Relaxed surfaces of Os5Al3 (P4/mmm)

Miller indices refer to the conventional cell with roughly a = 3.0 Å, c = 12.6 Å. A slab's termination, or an adsorbate's site, needn't be the most stable one. Unless it was free, the lattice is the bulk crystal's, which may come from another functional.

A (001) slab (6 Al and 10 Os atoms), relaxed in r2SCAN:
16
Lattice="4.1427 0 0 0 4.1427 0 0 0 27.0611" pbc="T T F"
Al 0 0 7.335
Os 2.071 0 8.792
Os 0 2.071 8.792
Os 0 0 10.444
Os 2.071 2.071 10.362
Al 2.071 0 12.071
Al 0 2.071 12.071
Os 0 0 13.524
Os 2.071 2.071 13.537
Al 2.071 0 14.99
Al 0 2.071 14.99
Os 2.071 2.071 16.617
Os 0 0 16.699
Os 2.071 0 18.269
Os 0 2.071 18.269
Al 2.071 2.071 19.726

A (001) slab (3 Al and 5 Os atoms), relaxed in r2SCAN with the first 4 atoms held:
8
Lattice="2.9294 0 0 0 2.9294 0 0 0 25.5104" pbc="T T F"
Os 0 0 10.442
Al 1.465 1.465 12.069
Os 0 0 13.531
Al 1.465 1.465 14.992
Al 0 0 7.118
Os 1.465 1.465 8.765
Os 0 0 16.685
Os 1.465 1.465 18.236

A (104) slab (15 Al and 25 Os atoms), relaxed in r2SCAN:
40
Lattice="2.9294 0 0 0 17.2658 0 0 0 23.1534" pbc="T T F"
Al 1.465 17.259 6.734
Os 0 15.158 7.027
Al 1.465 12.939 7.126
Os 0 2.132 7.236
Al 0 6.424 7.249
Os 0 10.704 7.481
Os 1.465 4.256 7.561
Os 1.465 8.565 7.558
Os 0 0.062 9.121
Al 1.465 15.206 9.074
Os 1.465 2.229 9.327
Os 0 13.196 9.267
Al 1.465 11.149 9.493
Al 0 4.521 9.607
Os 0 8.916 9.637
Os 1.465 6.708 9.653
Os 1.465 0.38 11.3
Al 1.465 13.321 11.32
Os 0 15.499 11.331
Al 0 2.669 11.577
Os 0 11.302 11.577
Os 0 7.105 11.822
Al 1.465 9.282 11.833
Os 1.465 4.958 11.854
Al 0 0.817 13.546
Os 0 13.688 13.516
Os 1.465 15.895 13.501
Al 1.465 11.455 13.66
Os 1.465 3.109 13.827
Os 0 9.408 13.886
Os 0 5.276 14.032
Al 1.465 7.398 14.079
Os 1.465 1.081 15.593
Os 1.465 14.039 15.595
Os 0 11.899 15.673
Os 0 3.206 15.917
Al 0 16.179 15.905
Al 1.465 9.664 16.027
Os 0 7.445 16.127
Al 1.465 5.344 16.419

A (103) slab (15 Al and 25 Os atoms), relaxed in r2SCAN with the first 15 atoms held:
40
Lattice="2.9294 0 0 0 15.4286 0 0 0 26.0474" pbc="T T F"
Os 0 11.293 10.986
Al 1.465 9.122 11.263
Os 0 7.086 11.634
Al 1.465 5.05 12.005
Os 0 2.879 12.283
Os 1.465 0.646 12.518
Al 0 13.966 12.838
Os 1.465 11.857 13.159
Os 0 9.624 13.393
Al 1.465 7.453 13.671
Os 0 5.417 14.042
Al 1.465 3.381 14.413
Os 0 1.21 14.69
Os 1.465 14.406 14.925
Al 0 12.297 15.246
Al 1.465 8.055 7.235
Os 0 6 7.63
Al 0 1.708 7.793
Os 1.465 3.886 7.902
Os 1.465 15.051 8.472
Al 1.465 10.836 8.601
Os 0 12.951 8.745
Os 0 8.844 9.121
Al 1.465 6.756 9.593
Os 0 4.513 9.927
Os 1.465 2.328 10.162
Al 0 0.221 10.394
Os 1.465 13.504 10.802
Os 1.465 10.162 15.541
Os 0 7.963 15.772
Al 1.465 5.737 16.098
Os 0 3.694 16.478
Al 1.465 1.717 16.745
Os 0 15.026 17.062
Os 1.465 12.868 17.204
Os 1.465 8.528 17.799
Al 0 10.741 17.859
Os 0 6.379 18.057
Al 1.465 4.112 18.543
Os 0 1.723 18.703

A (102) slab (12 Al and 20 Os atoms), relaxed in r2SCAN with the first 12 atoms held:
32
Lattice="2.9294 0 0 0 13.9691 0 0 0 25.5959" pbc="T T F"
Al 0 3.299 11.145
Os 0 10.283 11.145
Os 1.465 1.277 11.824
Al 1.465 8.342 11.861
Os 0 13.087 12.44
Os 0 6.251 12.509
Os 1.465 4.092 13.125
Al 1.465 10.996 13.087
Al 0 2.07 13.804
Os 0 9.055 13.804
Os 1.465 0.048 14.483
Al 1.465 7.113 14.52
Os 0 8.493 7.435
Os 1.465 6.491 8.041
Al 0 4.329 8.323
Os 0 11.983 8.568
Al 1.465 9.831 9.021
Os 1.465 2.382 9.321
Os 0 0.294 9.841
Os 0 7.494 9.891
Os 1.465 5.363 10.519
Al 1.465 12.203 10.507
Os 0 11.871 15.047
Os 0 5.011 15.081
Os 1.465 2.908 15.691
Al 1.465 9.67 15.773
Os 0 7.639 16.612
Al 0 0.982 16.694
Os 1.465 12.787 16.953
Al 1.465 5.661 17.081
Os 0 10.745 17.566
Al 1.465 8.778 18.311
